Relaxed structures: Cmcm ScGe2(021) on P63/mmc CaIn2P2(10-10)

2 cells of ScGe2(021) on 1 of CaIn2P2(10-10), with [100] along [1-210]; the film is strained by +4.3% and +4.0% in the plane and −1.8% along its normal. The learned potential PET-MAD placed the film on the substrate, for up to three pairs of terminations. DFT then relaxed up to 6 Å on each side of the interface, with the rest of the substrate held and the rest of the film rigid, and the same atoms of each slab alone.

The interface (14 Ca, 32 Ge, 28 In, 28 P and 16 Sc atoms), relaxed in r2SCAN+rVV10:
118
Lattice="4.0356 0 0 0 17.422 0 0 0 51.84" pbc="T T F"
In 4.032 11.68 6.77
In 0 14.463 6.755
P 2.017 15.808 7.447
P 2.015 10.34 7.458
Ca 4.033 0.169 8.79
Ca 4.033 8.543 8.791
P 2.014 1.776 9.819
P 2.016 6.936 9.814
In 2.015 11.673 9.84
In 2.017 14.475 9.833
In 4.032 2.977 10.908
In 4.035 5.742 10.905
P 4.033 10.515 10.985
P 4.034 15.623 10.984
Ca 2.015 8.633 12.148
Ca 2.016 0.076 12.151
P 0 1.789 13.326
P 0 6.922 13.326
In 0 11.677 13.326
In 0 14.456 13.326
In 2.018 2.966 14.491
In 2.018 5.745 14.491
P 2.018 10.5 14.491
P 2.018 15.633 14.491
Ca 0 0 15.656
Ca 0 8.711 15.656
P 2.018 1.789 16.821
P 2.018 6.922 16.821
In 2.018 11.677 16.821
In 2.018 14.456 16.821
In 0 2.966 17.986
In 0 5.745 17.986
P 0 10.5 17.986
P 0 15.633 17.986
Ca 2.018 0 19.151
Ca 2.018 8.711 19.151
P 0 1.789 20.316
P 0 6.922 20.316
In 0 11.677 20.316
In 0 14.456 20.316
In 2.018 2.966 21.481
In 2.018 5.745 21.481
P 2.018 10.5 21.481
P 2.018 15.633 21.481
Ca 0 0 22.646
Ca 0 8.711 22.646
P 2.018 1.789 23.811
P 2.018 6.922 23.811
In 2.018 11.677 23.811
In 2.018 14.456 23.811
In 0 2.966 24.976
In 0 5.745 24.976
P 0 10.5 24.976
P 0 15.633 24.976
Ca 1.984 8.807 26.158
Ca 2.043 17.324 26.152
P 0.05 1.751 27.283
P 3.94 6.99 27.302
In 4.018 11.661 27.426
In 0.059 14.474 27.421
In 2.081 3.017 28.264
In 1.91 5.796 28.343
P 1.992 10.457 28.53
P 2.087 15.648 28.509
Ca 0.115 17.274 29.59
Ca 3.992 8.933 29.664
P 2.241 1.954 30.67
In 1.1 6.001 31.085
In 0.253 3.388 31.691
P 3.092 7.205 32.294
Ge 0.78 16.272 32.542
Ge 2.878 9.52 32.638
Sc 2.727 0.825 32.875
Ge 0.791 13.762 32.988
Sc 0.884 11.076 33.861
Sc 0.971 7.615 34.072
Ge 3.034 3.148 34.267
Sc 2.803 15.614 34.352
Ge 1.032 4.744 34.627
Ge 2.863 12.967 34.634
Ge 0.757 0.362 34.762
Ge 2.926 9.597 35.192
Ge 2.957 7.215 36.03
Ge 0.82 15.7 36.184
Ge 0.853 12.256 36.476
Ge 2.88 3.759 36.651
Sc 2.853 0.682 36.967
Sc 0.897 9.378 37.129
Sc 0.901 5.731 37.438
Sc 2.873 14.238 37.464
Ge 0.878 2.68 38.072
Ge 2.896 11.391 38.072
Ge 2.891 7.818 38.468
Ge 0.874 16.529 38.468
Ge 2.891 5.428 39.351
Ge 0.874 14.139 39.351
Ge 2.883 1.855 39.74
Ge 0.865 10.566 39.74
Sc 0.874 7.672 40.44
Sc 2.891 16.383 40.44
Sc 0.869 3.919 40.683
Sc 2.887 12.63 40.683
Ge 0.882 0.984 41.314
Ge 2.9 9.695 41.314
Ge 2.888 6.129 41.812
Ge 0.87 14.84 41.812
Ge 2.887 3.732 42.647
Ge 0.869 12.443 42.647
Ge 2.881 0.179 43.246
Ge 0.863 8.89 43.246
Sc 0.868 5.607 43.783
Sc 2.886 14.318 43.783
Sc 0.864 2.143 43.974
Sc 2.882 10.854 43.974
Ge 2.882 7.639 44.219
Ge 0.864 16.35 44.219
Ge 2.885 3.856 45.092
Ge 0.867 12.567 45.092

The strained slab of Cmcm ScGe2(021) alone (32 Ge and 16 Sc atoms), relaxed in r2SCAN+rVV10:
48
Lattice="4.0356 0 0 0 17.422 0 0 0 25.6" pbc="T T F"
Ge 0.835 0.684 6.641
Ge 2.853 9.391 6.641
Ge 2.852 5.652 7.537
Ge 0.835 14.368 7.55
Sc 2.852 2.408 7.699
Sc 0.835 11.113 7.702
Sc 0.835 7.68 7.938
Sc 2.853 16.398 7.937
Ge 0.834 4.316 8.47
Ge 2.852 13.023 8.471
Ge 0.835 0.853 9.079
Ge 2.852 9.556 9.079
Ge 2.853 7.188 9.904
Ge 0.835 15.907 9.905
Ge 2.856 3.63 10.363
Ge 0.838 12.338 10.364
Sc 2.853 0.672 11.037
Sc 0.835 9.382 11.037
Sc 0.836 5.621 11.293
Sc 2.853 14.331 11.291
Ge 0.839 2.686 11.969
Ge 2.857 11.397 11.969
Ge 2.853 7.824 12.364
Ge 0.835 16.535 12.364
Ge 2.853 5.435 13.248
Ge 0.835 14.146 13.248
Ge 2.844 1.862 13.637
Ge 0.826 10.573 13.637
Sc 0.835 7.678 14.336
Sc 2.853 16.389 14.336
Sc 0.83 3.925 14.579
Sc 2.848 12.636 14.579
Ge 0.843 0.991 15.211
Ge 2.861 9.702 15.211
Ge 2.849 6.135 15.709
Ge 0.832 14.847 15.709
Ge 2.848 3.738 16.543
Ge 0.83 12.449 16.543
Ge 2.842 0.186 17.142
Ge 0.824 8.897 17.142
Sc 0.83 5.614 17.68
Sc 2.847 14.325 17.68
Sc 0.826 2.15 17.87
Sc 2.843 10.861 17.87
Ge 2.843 7.646 18.116
Ge 0.825 16.357 18.116
Ge 2.846 3.863 18.989
Ge 0.828 12.574 18.989
